Relaxed crystal structures

CoGaAl2 (Cmcm), relaxed in r2SCAN:
{"group": "Cmcm", "cell": {"a": 2.981, "b": 9.181, "c": 8.095}, "sites": [["Co", "4c", 0, 0.2416, 0.25], ["Ga", "4c", 0, 0.957, 0.25], ["Al", "8f", 0, 0.3613, 0.5431]]}

W8CoAl (Cmmm), relaxed in r2SCAN:
{"group": "Cmmm", "cell": {"a": 3.165, "b": 22.013, "c": 4.388}, "sites": [["Co", "2a", 0, 0, 0], ["Al", "2c", 0.5, 0, 0.5], ["W", "4i", 0, 0.1992, 0], ["W", "4i", 0, 0.4053, 0], ["W", "4j", 0, 0.0982, 0.5], ["W", "4j", 0, 0.3018, 0.5]]}

V8CoAl (P4/mmm), relaxed in r2SCAN:
{"group": "P4/mmm", "cell": {"a": 3.001, "c": 14.919}, "sites": [["Al", "1a", 0, 0, 0], ["Co", "1d", 0.5, 0.5, 0.5], ["V", "2h", 0.5, 0.5, 0.1115], ["V", "2g", 0, 0, 0.2077], ["V", "2h", 0.5, 0.5, 0.3054], ["V", "2g", 0, 0, 0.406]]}

Ta2W6CoAl (P4/mmm), relaxed in r2SCAN:
{"group": "P4/mmm", "cell": {"a": 3.206, "c": 15.283}, "sites": [["Al", "1a", 0, 0, 0], ["Co", "1d", 0.5, 0.5, 0.5], ["W", "2h", 0.5, 0.5, 0.0959], ["W", "2g", 0, 0, 0.1947], ["W", "2h", 0.5, 0.5, 0.298], ["Ta", "2g", 0, 0, 0.4026]]}

W9Al (P4/mmm), relaxed in r2SCAN:
{"group": "P4/mmm", "cell": {"a": 3.184, "c": 15.564}, "sites": [["Al", "1a", 0, 0, 0], ["W", "1d", 0.5, 0.5, 0.5], ["W", "2h", 0.5, 0.5, 0.1002], ["W", "2g", 0, 0, 0.1948], ["W", "2h", 0.5, 0.5, 0.2983], ["W", "2g", 0, 0, 0.3982]]}

Ta2W6CoAl (Cmmm), relaxed in r2SCAN:
{"group": "Cmmm", "cell": {"a": 3.183, "b": 22.126, "c": 4.435}, "sites": [["Co", "2a", 0, 0, 0], ["Al", "2c", 0.5, 0, 0.5], ["W", "4i", 0, 0.2004, 0], ["Ta", "4i", 0, 0.406, 0], ["W", "4j", 0, 0.0993, 0.5], ["W", "4j", 0, 0.3017, 0.5]]}

Co5AlB4 (Pmmm), relaxed in r2SCAN:
{"group": "Pmmm", "cell": {"a": 2.999, "b": 10.797, "c": 2.698}, "sites": [["Al", "1a", 0, 0, 0], ["Co", "1f", 0.5, 0.5, 0], ["Co", "2p", 0.5, 0.1511, 0.5], ["Co", "2n", 0, 0.3559, 0.5], ["B", "2m", 0, 0.21, 0], ["B", "2o", 0.5, 0.3039, 0]]}

Ta2W6CoAl (Pmma), relaxed in r2SCAN:
{"group": "Pmma", "cell": {"a": 4.446, "b": 3.182, "c": 22.071}, "sites": [["Co", "2e", 0.25, 0, 0.0441], ["Al", "2f", 0.25, 0.5, 0.9576], ["Ta", "2f", 0.25, 0.5, 0.1364], ["W", "2e", 0.25, 0, 0.8583], ["W", "2e", 0.25, 0, 0.2422], ["W", "2f", 0.25, 0.5, 0.7579], ["Ta", "2f", 0.25, 0.5, 0.3459], ["W", "2e", 0.25, 0, 0.6536], ["W", "2e", 0.25, 0, 0.45], ["W", "2f", 0.25, 0.5, 0.5512]]}

Ta2W6CoAl (P2/m), relaxed in r2SCAN:
{"group": "P2/m", "cell": {"a": 9.689, "b": 5.036, "c": 9.648, "beta": 89.67}, "sites": [["Co", "1a", 0, 0, 0], ["Al", "1h", 0.5, 0.5, 0.5], ["Al", "2m", 0.7429, 0, 0.0626], ["W", "2m", 0.0654, 0, 0.747], ["Co", "2n", 0.4376, 0.5, 0.2441], ["W", "2n", 0.7541, 0.5, 0.5704], ["Ta", "2m", 0.3925, 0, 0.3978], ["Ta", "2n", 0.1052, 0.5, 0.8966], ["Ta", "2m", 0.4633, 0, 0.1307], ["W", "2m", 0.125, 0, 0.466], ["W", "2n", 0.3778, 0.5, 0.9651], ["W", "2n", 0.0342, 0.5, 0.626], ["W", "4o", 0.184, 0.2518, 0.1809], ["W", "4o", 0.3169, 0.7514, 0.6839]]}
